Relaxed structures: Si0.09375Ge0.90625/Si0.875Sn0.125 on Si0.375Ge0.625(001)

Each layer is strained to the substrate's lattice, and an alloy is one quasirandom cell.

A superlattice of the two layers (Ge42Si49Sn5), relaxed in r2SCAN:
96
Lattice="7.8743 0 0 0 7.8743 0 0 0 33.7028" pbc="T T T"
Ge 7.858 3.93 0.628
Si 0.006 0.01 0.667
Ge 3.951 4.059 0.72
Ge 3.922 7.761 0.76
Ge 5.949 0.006 2.12
Ge 5.927 3.937 2.131
Ge 1.946 3.959 2.087
Si 1.92 7.858 2.075
Ge 1.967 1.942 3.471
Si 5.904 1.968 3.506
Ge 1.926 5.938 3.515
Ge 5.94 5.911 3.557
Ge 3.957 1.963 4.908
Ge 7.852 1.967 4.908
Ge 3.925 5.914 4.931
Ge 0.006 5.91 4.998
Ge 3.939 0.006 6.368
Ge 7.872 0.021 6.387
Ge 0.001 3.918 6.383
Ge 3.934 3.933 6.365
Ge 1.972 0.01 7.809
Ge 5.902 0.005 7.812
Ge 1.968 3.927 7.814
Ge 5.906 3.932 7.819
Ge 1.965 5.909 9.244
Ge 1.968 1.965 9.251
Ge 5.908 1.96 9.258
Ge 5.911 5.914 9.252
Ge 0.007 1.937 10.7
Ge 3.932 1.962 10.675
Ge 0.003 5.935 10.705
Ge 3.937 5.909 10.682
Si 0.026 0.003 12.124
Ge 3.912 0.007 12.122
Ge 3.942 3.927 12.103
Ge 7.873 3.931 12.109
Si 1.946 0.002 13.504
Ge 5.931 0.031 13.511
Ge 1.974 3.93 13.533
Ge 5.904 3.902 13.549
Ge 1.963 1.931 14.938
Si 5.914 1.953 14.947
Ge 1.977 5.938 14.919
Ge 5.897 5.916 14.92
Ge 7.867 5.911 16.33
Ge 3.97 1.947 16.357
Ge 7.845 1.953 16.374
Ge 3.946 5.919 16.379
Si 3.956 3.928 17.737
Si 7.86 3.964 17.71
Si 7.865 7.836 17.744
Si 3.952 0 17.781
Si 1.955 3.955 19.012
Si 5.925 3.949 19.094
Si 1.954 7.843 19.076
Si 5.928 7.849 19.117
Si 1.853 1.992 20.296
Si 6.027 1.966 20.406
Si 1.981 5.864 20.43
Si 5.899 5.894 20.495
Si 0.061 1.987 21.792
Sn 3.886 1.983 21.8
Si 0.032 5.876 21.784
Si 3.91 5.866 21.85
Si 0.144 7.855 23.074
Si 0.036 3.948 23.181
Si 3.785 7.762 23.223
Si 3.919 4.02 23.33
Sn 5.944 0.065 24.532
Si 5.955 3.886 24.538
Si 1.934 3.972 24.645
Si 1.917 7.829 24.636
Si 1.857 1.968 25.925
Si 6.034 2.098 26.021
Si 1.94 5.898 26.07
Sn 5.907 5.801 26.186
Si 0.036 2.003 27.436
Sn 3.918 1.998 27.445
Si 0.14 5.895 27.555
Si 3.781 5.887 27.579
Si 0.027 0.008 28.806
Si 0.055 3.948 28.857
Si 3.908 7.791 28.941
Si 3.884 4.029 29.003
Si 5.952 3.981 30.211
Si 5.946 7.839 30.18
Si 1.925 7.871 30.241
Si 1.919 3.951 30.309
Si 6.024 1.959 31.471
Si 1.846 1.955 31.551
Si 1.931 5.928 31.643
Si 5.941 5.925 31.611
Sn 3.953 1.96 32.949
Si 3.945 5.925 32.945
Si 7.855 1.933 32.958
Si 7.864 5.945 33.005
